Relaxed surfaces of WRh7 (Cmmm)

Miller indices refer to the conventional cell with roughly a = 11.4 Å, b = 3.8 Å, c = 15.3 Å. A slab's termination, or an adsorbate's site, needn't be the most stable one. Unless it was free, the lattice is the bulk crystal's, which may come from another functional.

A (314) slab (105 Rh and 15 W atoms), relaxed in r2SCAN:
120
Lattice="8.094 0 0 2.6956 18.731 0 0 0 23.6342" pbc="T T F"
Rh 8.078 1.49 7.41
Rh 1.365 3.927 7.433
Rh 6.77 3.896 7.448
Rh 5.356 6.227 7.413
Rh 8.128 6.21 7.435
Rh 4.023 8.505 7.394
Rh 2.719 10.917 7.435
Rh 5.407 10.955 7.43
Rh 4.09 13.235 7.438
Rh 9.377 13.262 7.403
Rh 5.429 15.607 7.444
Rh 8.076 15.606 7.436
Rh 4.004 17.935 7.417
Rh 6.791 17.916 7.427
Rh 2.677 1.54 7.483
Rh 5.424 1.533 7.471
Rh 4.042 3.914 7.471
Rh 1.376 8.545 7.47
Rh 6.721 8.547 7.478
Rh 8.088 10.927 7.465
Rh 2.695 15.603 7.48
W 2.712 6.238 7.583
W 6.791 13.18 7.563
W 9.469 17.984 7.582
W 4.039 11.647 9.53
Rh 1.345 2.35 9.631
Rh 4.043 2.323 9.634
Rh 6.758 2.37 9.626
Rh 2.653 4.687 9.597
Rh 5.438 4.652 9.621
W 8.089 4.661 9.563
Rh 1.341 6.957 9.593
Rh 4.046 7.006 9.59
Rh 6.756 6.99 9.625
Rh 8.081 9.339 9.634
Rh 2.707 9.389 9.62
Rh 5.394 9.364 9.64
Rh 6.683 11.711 9.593
Rh 9.495 11.671 9.631
Rh 2.709 14.022 9.647
Rh 5.394 14.031 9.594
Rh 8.084 14.039 9.603
Rh 4.082 16.352 9.621
W 6.742 16.419 9.555
Rh 9.397 16.401 9.592
Rh 2.695 18.721 9.604
Rh 5.408 18.702 9.634
Rh 8.087 18.666 9.595
Rh 1.37 0.779 11.835
Rh 6.725 0.802 11.821
W 5.395 3.109 11.817
Rh 8.062 3.13 11.783
Rh 1.325 5.438 11.799
Rh 4.064 5.416 11.813
Rh 6.745 5.411 11.779
Rh 2.684 7.815 11.816
Rh 5.413 7.799 11.835
W 9.453 10.09 11.776
Rh 3.999 10.163 11.763
Rh 2.696 12.474 11.817
Rh 5.378 12.488 11.823
Rh 8.107 12.461 11.811
Rh 6.702 14.842 11.771
Rh 2.707 17.134 11.818
Rh 5.394 17.115 11.779
Rh 8.072 17.15 11.8
Rh 4.044 0.807 11.855
Rh 2.727 3.088 11.851
Rh 8.091 7.834 11.855
Rh 6.783 10.107 11.863
Rh 9.486 14.785 11.871
W 4.032 14.859 11.859
Rh 8.137 1.531 14.037
Rh 5.352 1.566 14.013
Rh 4.031 3.848 14.008
Rh 1.35 3.868 14.003
Rh 6.747 3.895 14
Rh 2.696 6.228 14.031
Rh 8.077 6.247 14
Rh 5.399 6.283 14.039
Rh 4.089 8.548 14.042
Rh 1.31 8.597 14.013
Rh 2.682 10.926 13.988
Rh 5.402 10.91 14.032
Rh 8.092 10.918 14.04
Rh 6.802 13.238 14.041
Rh 3.99 13.278 14.003
Rh 2.684 15.56 14.014
Rh 5.404 15.61 14
Rh 8.092 15.585 13.994
Rh 9.439 17.943 14.044
Rh 4.05 17.992 14.041
Rh 6.729 17.959 14.01
W 2.7 1.557 14.071
W 6.743 8.53 14.079
W 9.446 13.301 14.105
W 4.016 6.965 16.052
W 6.694 11.769 16.071
W 10.773 18.711 16.051
Rh 2.662 0.007 16.2
Rh 1.331 2.291 16.201
Rh 4.02 2.322 16.187
Rh 6.748 2.304 16.163
Rh 2.712 4.728 16.224
Rh 5.365 4.685 16.163
Rh 8.112 4.678 16.151
Rh 1.387 7.014 16.217
Rh 6.694 7.033 16.207
Rh 2.696 9.346 16.155
Rh 5.409 9.343 16.198
Rh 8.056 9.342 16.19
Rh 4.108 11.687 16.231
Rh 9.396 11.714 16.196
Rh 2.672 14.032 16.199
Rh 5.397 14.022 16.169
Rh 8.078 13.994 16.204
Rh 4.015 16.404 16.164
Rh 6.764 16.402 16.156
Rh 9.463 16.444 16.24
Rh 8.129 18.721 16.221

A (100) slab (42 Rh and 6 W atoms), relaxed in r2SCAN:
48
Lattice="3.8151 0 0 0 15.3096 0 0 0 24.2692" pbc="T T F"
Rh 0 0 7.45
Rh 1.908 1.907 7.472
Rh 0 3.798 7.463
Rh 1.908 5.755 7.456
Rh 0 7.655 7.477
Rh 1.908 9.555 7.456
Rh 0 11.512 7.463
Rh 1.908 13.403 7.472
W 0 5.684 9.221
W 0 9.626 9.221
W 1.908 0 9.256
Rh 0 1.862 9.288
Rh 1.908 3.873 9.286
Rh 1.908 7.655 9.286
Rh 1.908 11.437 9.286
Rh 0 13.447 9.288
Rh 0 0 11.137
Rh 1.908 5.747 11.124
Rh 1.908 9.562 11.124
Rh 1.908 1.896 11.17
Rh 0 3.845 11.17
Rh 0 7.655 11.177
Rh 0 11.465 11.17
Rh 1.908 13.414 11.17
Rh 1.908 0 13.133
Rh 0 1.896 13.099
Rh 1.908 3.845 13.099
Rh 0 5.747 13.145
Rh 1.908 7.655 13.092
Rh 0 9.562 13.145
Rh 1.908 11.465 13.099
Rh 0 13.414 13.099
W 0 0 15.013
Rh 1.908 1.862 14.981
Rh 0 3.873 14.983
W 1.908 5.684 15.048
Rh 0 7.655 14.983
W 1.908 9.626 15.048
Rh 0 11.437 14.983
Rh 1.908 13.447 14.981
Rh 1.908 0 16.819
Rh 0 1.907 16.797
Rh 1.908 3.798 16.806
Rh 0 5.755 16.814
Rh 1.908 7.655 16.792
Rh 0 9.555 16.814
Rh 1.908 11.512 16.806
Rh 0 13.403 16.797

A (001) slab (21 Rh and 3 W atoms), relaxed in r2SCAN with the first 12 atoms held:
24
Lattice="3.8151 0 0 1.9076 5.7239 0 0 0 28.1128" pbc="T T F"
Rh 1.908 0 11.128
Rh 3.815 1.894 11.163
Rh 1.908 3.83 11.163
Rh 0 0 13.148
Rh 1.908 1.896 13.1
Rh 3.815 3.828 13.1
W 1.908 0 14.946
Rh 3.815 1.847 15.011
Rh 1.908 3.876 15.011
Rh 0 0 16.921
Rh 1.908 1.903 16.921
Rh 3.815 3.821 16.921
Rh 1.908 0 7.436
Rh 3.815 1.912 7.452
Rh 1.908 3.812 7.452
W 0 0 9.235
Rh 1.908 1.864 9.275
Rh 3.815 3.86 9.275
Rh 3.815 1.85 18.823
Rh 1.908 3.874 18.823
W 1.908 0 18.941
Rh 0 0 20.672
Rh 1.908 1.92 20.657
Rh 3.815 3.804 20.657

A (313) slab (105 Rh and 15 W atoms), relaxed in r2SCAN with the first 47 atoms held:
120
Lattice="8.094 0 0 -0.0018 17.3175 0 0 0 26.4175" pbc="T T F"
Rh 0 3.431 10.998
Rh 2.69 3.393 10.968
Rh 5.404 3.385 10.983
Rh 6.745 1.015 11.247
Rh 4.057 1.041 11.272
Rh 1.339 1.051 11.254
Rh 8.058 16.073 11.539
Rh 2.731 16.04 11.6
W 5.395 16.056 11.569
Rh 1.358 13.745 11.885
Rh 4.046 13.781 11.892
Rh 6.734 13.754 11.867
Rh 2.697 11.364 12.14
Rh 0.008 11.403 12.17
Rh 5.387 11.411 12.156
Rh 4.004 9.107 12.424
W 1.349 9.144 12.492
Rh 6.787 9.067 12.5
Rh 0 6.767 12.762
Rh 2.694 6.769 12.759
Rh 5.4 6.765 12.765
W 6.745 4.391 13.031
Rh 1.306 4.468 13.024
Rh 4.09 4.428 13.099
Rh 2.707 2.124 13.368
Rh 8.086 2.132 13.354
Rh 5.397 2.17 13.383
Rh 4.046 17.071 13.632
Rh 6.734 17.107 13.639
Rh 1.358 17.098 13.657
Rh 5.361 14.812 13.924
Rh 0.034 14.779 13.985
W 2.697 14.795 13.954
Rh 1.349 12.52 14.277
Rh 4.037 12.493 14.252
Rh 6.755 12.484 14.27
Rh 0 10.103 14.525
Rh 2.69 10.15 14.541
Rh 5.404 10.142 14.555
Rh 1.306 7.846 14.81
Rh 4.09 7.806 14.885
W 6.745 7.883 14.878
Rh 5.397 5.506 15.147
Rh 8.091 5.508 15.144
Rh 2.702 5.504 15.15
W 4.048 3.13 15.417
Rh 6.703 3.207 15.409
Rh 2.667 13.826 7.532
Rh 8.074 13.811 7.456
Rh 5.441 13.88 7.493
Rh 1.307 11.592 7.718
Rh 4.094 11.59 7.752
W 6.771 11.676 7.893
Rh 2.734 9.32 8.044
Rh 5.381 9.311 8.032
Rh 0 9.311 8.075
Rh 1.395 6.965 8.332
Rh 6.673 6.979 8.286
W 4.096 6.923 8.447
Rh 0.025 4.662 8.623
Rh 2.707 4.703 8.6
Rh 5.394 4.679 8.641
Rh 1.322 2.28 8.874
Rh 4.028 2.327 8.949
Rh 6.777 2.318 8.942
Rh 2.672 0.032 9.197
Rh 5.419 0.001 9.229
W 0.02 0.043 9.339
Rh 1.358 15.082 9.442
Rh 6.775 15.097 9.393
Rh 4.052 15.044 9.471
Rh 5.401 12.641 9.791
Rh 0.001 12.687 9.799
Rh 2.705 12.661 9.827
Rh 1.387 10.318 10.11
W 4.052 10.394 10.058
Rh 6.703 10.371 10.065
Rh 0.019 8.022 10.416
Rh 2.703 8.019 10.363
Rh 5.39 8.029 10.367
W 1.348 5.646 10.609
Rh 3.993 5.724 10.644
Rh 6.8 5.693 10.697
Rh 1.39 3.152 15.467
Rh 2.698 0.909 15.747
Rh 5.383 0.875 15.711
Rh 8.093 0.859 15.753
Rh 1.329 15.813 16.028
Rh 6.75 15.832 16.021
Rh 4.044 15.855 16.018
Rh 5.437 13.52 16.349
Rh 2.656 13.559 16.308
W 0 13.54 16.351
Rh 1.336 11.228 16.593
Rh 4.047 11.209 16.631
Rh 6.739 11.246 16.636
Rh 0 8.844 16.952
Rh 2.688 8.816 16.987
Rh 5.369 8.789 17.011
W 4.005 6.589 17.084
Rh 1.403 6.523 17.237
Rh 6.708 6.561 17.177
Rh 0 4.201 17.458
Rh 2.719 4.204 17.488
Rh 5.349 4.212 17.471
W 1.326 1.846 17.662
Rh 4.006 1.933 17.776
Rh 6.783 1.913 17.814
Rh 5.42 16.921 18.044
Rh 2.667 16.916 18.056
Rh 0.013 16.972 18.118
Rh 1.323 14.57 18.369
Rh 4.047 14.559 18.353
Rh 6.729 14.555 18.388
W 5.38 12.248 18.526
Rh 2.74 12.294 18.704
Rh 8.054 12.297 18.661
Rh 6.701 10.016 18.926
Rh 1.379 10.072 18.898
Rh 4.075 10.088 18.974

A (313) slab (105 Rh and 15 W atoms), relaxed in r2SCAN with the first 42 atoms held:
120
Lattice="8.094 0 0 -0.0018 17.3175 0 0 0 26.3992" pbc="T T F"
Rh 8.085 5.915 11.242
Rh 2.705 5.907 11.257
Rh 5.395 5.953 11.272
Rh 4.046 3.537 11.52
Rh 1.358 3.563 11.546
Rh 6.734 3.573 11.528
W 2.697 1.261 11.843
Rh 5.361 1.277 11.812
Rh 0.034 1.245 11.874
Rh 4.035 16.276 12.14
Rh 1.347 16.303 12.166
Rh 6.753 16.267 12.158
Rh -0.002 13.886 12.414
Rh 2.688 13.933 12.429
Rh 5.402 13.925 12.444
Rh 1.305 11.629 12.698
Rh 4.088 11.589 12.774
W 6.743 11.666 12.766
Rh 2.701 9.287 13.039
Rh 5.395 9.289 13.036
Rh 8.089 9.291 13.032
W 4.046 6.913 13.305
Rh 6.701 6.99 13.297
Rh 1.391 6.95 13.373
Rh 0.008 4.646 13.642
Rh 5.387 4.654 13.627
Rh 2.697 4.692 13.657
Rh 1.349 2.276 13.906
Rh 4.037 2.312 13.913
Rh 6.755 2.302 13.931
W 0 0 14.228
Rh 2.663 0.016 14.198
Rh 5.429 17.301 14.259
Rh 1.337 15.015 14.525
Rh 4.056 15.006 14.543
Rh 6.743 15.042 14.551
Rh 5.395 12.625 14.799
Rh 2.705 12.664 14.829
Rh 8.085 12.672 14.815
Rh 6.701 10.368 15.083
Rh 1.391 10.328 15.159
W 4.046 10.405 15.151
Rh 1.312 1.394 7.53
Rh 4.11 1.405 7.488
Rh 6.721 1.457 7.517
Rh 5.368 16.392 7.699
Rh 8.069 16.433 7.768
Rh 2.742 16.472 7.76
Rh 1.393 14.137 8.01
Rh 6.714 14.153 7.984
W 4.078 14.176 8.143
Rh 0.043 11.833 8.307
Rh 2.687 11.843 8.299
Rh 5.394 11.839 8.342
Rh 3.976 9.514 8.561
Rh 6.788 9.489 8.605
W 1.391 9.449 8.724
Rh 0.011 7.228 8.87
Rh 2.694 7.207 8.907
Rh 5.415 7.184 8.899
Rh 6.713 4.809 9.15
Rh 4.074 4.836 9.217
Rh 1.338 4.863 9.215
Rh 8.077 2.597 9.415
Rh 2.713 2.531 9.464
W 5.408 2.548 9.48
Rh 1.358 0.202 9.794
Rh 6.744 0.237 9.788
Rh 4.059 0.256 9.797
Rh 2.698 15.143 10.054
Rh 0.01 15.172 10.094
Rh 5.393 15.195 10.058
W 1.349 12.914 10.315
Rh 4.002 12.896 10.332
Rh 6.782 12.849 10.366
Rh 0 10.544 10.638
Rh 2.688 10.552 10.645
Rh 5.413 10.543 10.693
Rh 1.289 8.241 10.92
W 6.738 8.171 10.876
Rh 4.099 8.218 10.971
Rh 0.006 8.017 15.428
Rh 2.692 8.025 15.437
Rh 5.38 8.033 15.384
Rh 4.006 5.719 15.702
Rh 6.782 5.674 15.743
W 1.346 5.662 15.76
Rh 0 3.429 16.026
Rh 2.683 3.391 15.994
Rh 5.393 3.374 16.025
Rh 4.056 1.036 16.276
Rh 6.731 1.006 16.286
Rh 1.34 1.072 16.268
Rh 2.742 16.033 16.591
W 5.406 16.024 16.646
Rh 8.041 16.057 16.602
Rh 6.729 13.718 16.918
Rh 1.341 13.679 16.971
Rh 4.032 13.705 16.993
Rh 2.677 11.315 17.201
Rh 0.004 11.353 17.183
Rh 5.376 11.365 17.168
W 1.299 9.108 17.354
Rh 4.011 9.084 17.455
Rh 6.795 9.053 17.505
Rh 5.391 6.735 17.725
Rh 0.012 6.732 17.776
Rh 2.653 6.738 17.768
W 6.714 4.369 17.935
Rh 1.298 4.447 18.07
Rh 4.091 4.441 18.092
Rh 2.722 2.098 18.315
Rh 8.049 2.117 18.324
Rh 5.406 2.169 18.385
Rh 1.346 17.093 18.615
Rh 4.032 17.086 18.647
Rh 6.709 17.11 18.649
W 2.654 14.919 18.741
Rh 5.337 14.841 18.934
Rh 0.088 14.825 18.959

A (114) slab (84 Rh and 12 W atoms), relaxed in r2SCAN:
96
Lattice="6.0334 0 0 -1.2086 21.071 0 0 0 24.4145" pbc="T T F"
Rh 4.755 0.319 7.483
Rh 5.341 2.897 7.479
Rh -0.074 5.519 7.546
Rh 0.571 8.199 7.491
Rh 1.107 10.781 7.481
Rh 1.732 13.4 7.536
Rh 2.389 16.077 7.487
Rh 2.864 18.68 7.463
Rh 3.62 4.651 8.275
Rh 4.241 7.349 8.335
Rh -0.612 12.54 8.262
Rh 0.014 15.245 8.319
Rh 1.211 20.495 8.333
W 3.104 2.088 8.432
W 4.901 9.952 8.435
W 0.699 17.793 8.407
Rh 0.659 1.226 9.009
Rh 2.474 9.136 9.026
Rh 4.299 17.05 9.019
Rh 1.257 3.857 9.088
Rh 1.85 6.497 9.11
Rh 3.065 11.743 9.095
Rh 3.657 14.381 9.115
Rh 4.878 19.664 9.106
Rh 4.181 0.418 10.042
Rh 4.818 3.034 10.035
Rh -0.033 8.316 10.038
Rh 0.591 10.927 10.029
Rh 1.765 16.208 10.037
Rh 2.397 18.838 10.034
Rh 5.421 5.678 10.065
Rh 1.207 13.568 10.062
W -0.626 15.334 10.815
Rh 2.367 2.158 10.854
Rh 2.997 4.879 10.9
W 3.601 7.468 10.889
Rh 4.185 10.055 10.859
Rh 4.802 12.779 10.893
Rh -0.029 17.989 10.881
W 0.562 20.684 10.881
Rh 0.001 1.347 11.773
Rh 0.627 4.017 11.802
Rh 1.256 6.618 11.792
Rh 1.818 9.244 11.771
Rh 2.435 11.912 11.804
Rh 3.078 14.513 11.803
Rh 3.63 17.167 11.783
Rh 4.292 19.781 11.805
Rh 3.596 0.522 12.611
Rh 4.213 3.19 12.643
Rh 4.775 5.816 12.623
Rh 5.404 8.417 12.613
Rh -0.003 11.088 12.641
Rh 0.53 13.725 12.61
Rh 1.192 16.339 12.631
Rh 1.745 18.993 12.612
W 2.43 4.966 13.526
Rh 3.034 7.556 13.514
W 4.261 12.822 13.534
Rh 4.852 15.516 13.534
Rh 0.02 20.726 13.521
Rh 1.846 2.379 13.555
Rh 3.664 10.277 13.56
W -0.585 18.171 13.599
Rh 0.61 6.757 14.35
Rh 5.44 1.508 14.385
Rh 0.03 4.118 14.376
Rh 1.213 9.401 14.38
Rh 1.85 12.017 14.372
Rh 2.425 14.668 14.381
Rh 3.058 17.297 14.378
Rh 3.616 19.937 14.353
Rh 2.966 0.691 15.32
Rh 4.181 5.937 15.304
Rh 4.774 8.578 15.326
Rh -0.055 13.841 15.309
Rh 1.165 19.124 15.3
Rh 3.557 3.299 15.389
Rh 5.372 11.208 15.406
Rh 0.524 16.455 15.395
W 1.13 2.482 15.979
W 2.927 10.346 15.983
W 4.124 15.712 16.008
Rh 1.791 5.085 16.079
Rh 2.411 7.783 16.139
Rh 3.612 13.01 16.082
Rh 4.809 18.26 16.095
Rh -0.599 20.966 16.152
Rh 4.924 1.653 16.933
Rh 5.46 4.235 16.924
Rh 0.071 6.915 16.868
Rh 0.69 9.537 16.936
Rh 1.276 12.115 16.931
Rh 2.433 17.429 16.928
Rh 3.09 20.105 16.879
Rh 1.958 14.825 16.952

A (312) slab (105 Rh and 15 W atoms), relaxed in r2SCAN:
120
Lattice="8.094 0 0 -2.6992 16.2327 0 0 0 27.4988" pbc="T T F"
Rh -0.031 12.53 7.54
Rh 5.376 12.5 7.47
Rh 2.744 12.575 7.49
Rh 1.325 2.132 8.074
Rh 4.02 2.16 8.149
Rh 6.791 2.192 8.109
Rh -1.384 10.354 8.064
Rh 1.391 10.358 8.093
W 4.075 10.461 8.22
Rh 2.667 0.001 8.661
Rh 0.035 8.155 8.708
Rh 2.684 8.152 8.696
Rh 5.397 8.159 8.744
Rh 2.725 16.228 8.728
W 0.023 0.053 8.83
Rh 4.077 14.054 9.193
Rh 3.993 5.897 9.272
Rh 6.787 5.874 9.344
Rh -1.337 14.04 9.255
Rh 1.361 14.016 9.275
W 1.4 5.854 9.442
Rh 0.026 3.686 9.824
Rh 5.403 3.645 9.888
Rh 2.71 3.667 9.862
Rh 0.012 11.714 9.997
Rh 2.702 11.685 9.956
Rh 5.399 11.733 9.956
W 1.354 9.504 10.546
Rh 1.353 1.343 10.562
Rh 4.062 1.338 10.6
Rh 6.759 1.313 10.569
Rh -1.308 9.441 10.622
Rh 4.004 9.486 10.566
Rh 0.009 7.204 11.191
Rh 2.696 7.207 11.199
Rh 5.416 7.222 11.242
Rh 0.045 15.307 11.203
W 2.699 15.333 11.215
Rh 5.354 15.319 11.17
W 6.749 4.904 11.789
Rh 1.296 4.959 11.79
Rh 4.104 4.95 11.824
Rh 4.035 13.097 11.833
Rh -1.332 13.098 11.867
Rh 1.349 13.125 11.862
Rh -0.003 2.719 12.464
Rh 2.708 2.721 12.487
Rh 5.39 2.759 12.476
Rh 0.002 10.769 12.479
Rh 2.684 10.815 12.481
Rh 5.41 10.804 12.484
Rh 1.367 0.436 13.109
Rh 4.042 0.4 13.09
Rh 6.731 0.441 13.096
Rh 1.308 8.572 13.073
W -1.357 8.623 13.161
Rh 4.094 8.556 13.181
Rh -0.018 6.323 13.736
Rh 5.397 6.323 13.749
W 0 14.439 13.749
Rh 2.665 14.45 13.721
Rh 2.717 6.322 13.762
Rh 5.429 14.428 13.778
W 4.056 4.023 14.337
Rh 6.699 4.089 14.318
Rh 1.391 4.073 14.426
Rh -1.343 12.245 14.409
Rh 1.332 12.21 14.39
Rh 4.062 12.204 14.403
Rh 0.015 1.83 15.018
Rh 5.383 1.841 15.015
Rh 2.697 1.877 15.02
Rh -0.008 9.924 15.011
Rh 2.702 9.927 15.034
Rh 5.403 9.887 15.022
Rh -1.349 15.753 15.637
Rh 1.332 15.78 15.632
Rh 1.403 7.686 15.709
W 4.044 7.741 15.709
Rh 6.689 7.695 15.675
Rh 4.059 15.781 15.666
Rh 0.003 5.438 16.3
Rh 2.69 5.441 16.308
Rh 5.377 5.424 16.257
W 5.395 13.545 16.284
Rh -0.045 13.571 16.296
Rh 2.74 13.559 16.329
Rh 4.007 3.204 16.877
Rh 6.789 3.159 16.932
Rh -1.362 11.307 16.899
Rh 1.346 11.302 16.936
Rh 4.034 11.332 16.93
W 1.345 3.141 16.952
Rh 2.687 0.931 17.502
Rh 5.395 0.912 17.543
Rh -0.003 0.961 17.543
Rh -0.011 8.979 17.637
Rh 5.39 9.001 17.611
Rh 2.673 8.959 17.675
W 1.299 6.791 18.057
Rh 6.8 6.748 18.227
Rh 4.006 6.771 18.155
Rh 1.337 14.838 18.244
Rh -1.361 14.862 18.224
Rh 4.017 14.824 18.306
W 2.676 12.592 18.669
Rh 0.015 4.493 18.802
Rh 2.664 4.49 18.791
Rh 5.396 4.487 18.755
Rh 0.032 12.645 18.837
Rh 5.369 12.65 18.771
W 6.718 2.185 19.279
Rh -1.321 10.485 19.35
Rh 1.308 2.287 19.406
Rh 4.083 2.292 19.435
Rh 1.374 10.513 19.425
Rh 4.002 10.453 19.39
Rh 2.73 0.115 19.958
Rh 5.417 0.146 20.029
Rh 8.05 0.071 20.009

A (111) slab (63 Rh and 9 W atoms), relaxed in r2SCAN with the first 28 atoms held:
72
Lattice="6.0334 0 0 1.2062 15.7316 0 0 0 25.1373" pbc="T T F"
Rh 1.206 8.282 10.594
Rh 2.959 6.288 10.723
Rh 4.837 4.285 10.892
Rh 0.603 2.228 11.022
Rh 2.367 0.281 11.166
Rh 5.443 14.024 11.336
Rh 1.206 11.954 11.462
Rh 2.959 10.007 11.602
Rh 4.831 8.004 11.77
W 0.603 5.944 11.901
Rh 2.402 4.009 12.059
Rh 4.237 1.983 12.209
W 0 0 12.355
Rh 3.003 13.748 12.501
Rh 4.837 11.723 12.651
W 6.637 9.788 12.809
Rh 2.408 7.727 12.94
Rh 4.281 5.724 13.108
Rh 6.033 3.777 13.248
Rh 1.796 1.708 13.374
Rh 4.873 15.45 13.544
Rh 6.637 13.504 13.688
Rh 2.402 11.447 13.818
Rh 4.281 9.443 13.987
Rh 6.033 7.449 14.116
Rh 1.753 5.456 14.245
Rh 3.631 3.452 14.415
Rh 5.43 1.395 14.544
Rh 6.18 5.144 7.452
Rh 1.788 3.013 7.605
Rh 3.531 1.118 7.753
Rh 6.708 14.903 7.875
Rh 2.401 12.77 8.042
Rh 4.118 10.814 8.196
Rh 6.288 8.898 8.254
Rh 3.579 4.921 8.512
W 1.788 6.733 8.532
Rh 5.461 2.793 8.681
W 1.226 0.857 8.89
Rh 4.216 14.604 8.961
Rh 6.071 12.54 9.117
Rh 3.566 8.551 9.329
W 1.819 10.639 9.299
Rh 5.474 6.577 9.565
Rh 1.2 4.585 9.736
Rh 3.032 2.555 9.865
Rh 4.875 0.552 9.999
Rh 1.817 14.338 10.139
Rh 3.646 12.294 10.297
Rh 5.5 10.277 10.431
Rh 2.36 15.172 14.708
Rh 4.21 13.171 14.854
Rh 6.028 11.125 14.991
Rh 1.752 9.186 15.135
Rh 3.623 7.139 15.272
W 5.409 5.102 15.495
Rh 1.207 3.17 15.576
Rh 3.05 1.134 15.737
W 6.02 14.879 15.831
Rh 1.769 12.922 16.036
Rh 3.635 10.882 16.172
W 5.398 8.928 16.299
Rh 1.183 6.929 16.443
Rh 3.032 4.872 16.568
Rh 4.845 2.909 16.685
Rh 0.528 0.813 16.83
Rh 3.71 14.636 16.952
Rh 5.443 12.713 17.103
Rh 1.093 10.534 17.282
Rh 3.129 8.644 17.382
Rh 4.873 6.674 17.509
Rh 0.578 4.665 17.641

A (311) slab (84 Rh and 12 W atoms), relaxed in r2SCAN with the first 36 atoms held:
96
Lattice="8.094 0 0 2.6974 15.5455 0 0 0 25.0528" pbc="T T F"
Rh 2.697 11.723 10.686
Rh 5.387 11.772 10.686
Rh 8.102 11.769 10.702
W 1.349 5.828 11.017
Rh 4.004 5.899 10.986
Rh 6.787 5.884 11.07
Rh 2.663 0.006 11.325
W 0 0 11.359
Rh 8.128 15.539 11.393
Rh 4.004 9.662 11.649
Rh 6.787 9.647 11.733
W 9.443 9.718 11.702
Rh 2.69 3.776 12.016
Rh 5.404 3.774 12.033
Rh 8.094 3.823 12.033
Rh 4.037 13.445 12.349
Rh 6.755 13.442 12.369
Rh 9.443 13.478 12.365
Rh 2.694 7.539 12.684
Rh 5.4 7.538 12.692
Rh 8.094 7.539 12.688
Rh 1.339 1.635 13.007
Rh 4.057 1.632 13.027
Rh 6.745 1.599 13.011
Rh 2.69 11.304 13.343
Rh 8.094 11.255 13.343
Rh 5.404 11.301 13.359
Rh 1.306 5.43 13.643
Rh 4.09 5.415 13.727
W 6.745 5.359 13.674
Rh 2.663 15.083 13.982
W 8.094 15.077 14.016
Rh 5.431 15.071 14.05
Rh 9.4 9.194 14.306
Rh 4.09 9.179 14.39
W 6.745 9.25 14.359
Rh 2.756 8.468 7.49
Rh 5.349 8.487 7.486
Rh 8.075 8.439 7.551
Rh 4.018 2.497 7.796
Rh 1.386 2.561 7.816
Rh 6.716 2.533 7.866
Rh 2.722 12.211 8.133
Rh 5.363 12.162 8.125
Rh 8.08 12.217 8.174
Rh 1.373 6.386 8.441
Rh 6.686 6.372 8.359
W 4.098 6.418 8.524
Rh 5.357 0.483 8.71
Rh 8.117 0.488 8.772
W 2.715 0.561 8.861
W 4.06 10.176 9.007
Rh 6.728 10.153 8.994
Rh 9.453 10.113 9.071
Rh 2.722 4.314 9.262
Rh 5.399 4.298 9.304
Rh 8.092 4.293 9.334
Rh 4.068 13.956 9.586
Rh 6.739 13.953 9.629
Rh 9.455 13.936 9.661
Rh 2.701 8.006 10.048
Rh 5.393 8.017 10.045
Rh 8.117 8.02 10.086
Rh 1.36 2.089 10.377
Rh 4.045 2.115 10.368
Rh 6.759 2.117 10.407
Rh 8.085 3.307 14.639
Rh 2.695 3.3 14.668
Rh 5.387 3.331 14.658
Rh 4.043 12.963 15.007
Rh 6.733 12.987 14.998
Rh 9.424 12.964 14.969
Rh 2.705 7.034 15.423
Rh 5.371 7.039 15.435
Rh 8.07 7.04 15.362
Rh 1.34 1.116 15.728
Rh 6.734 1.133 15.705
Rh 4.015 1.116 15.79
Rh 8.087 10.815 16.017
Rh 2.678 10.807 16.066
Rh 5.369 10.79 16.11
W 4.02 4.823 16.195
Rh 1.392 4.946 16.34
Rh 6.706 4.949 16.283
W 5.379 14.523 16.515
Rh 8.067 14.597 16.61
Rh 2.732 14.6 16.667
W 3.982 8.784 16.767
Rh 6.685 8.708 16.911
Rh 9.537 8.706 16.992
Rh 2.72 2.913 17.24
Rh 5.359 2.853 17.231
Rh 8.117 2.879 17.169
Rh 9.467 12.552 17.514
Rh 6.706 12.522 17.559
Rh 4.075 12.597 17.588
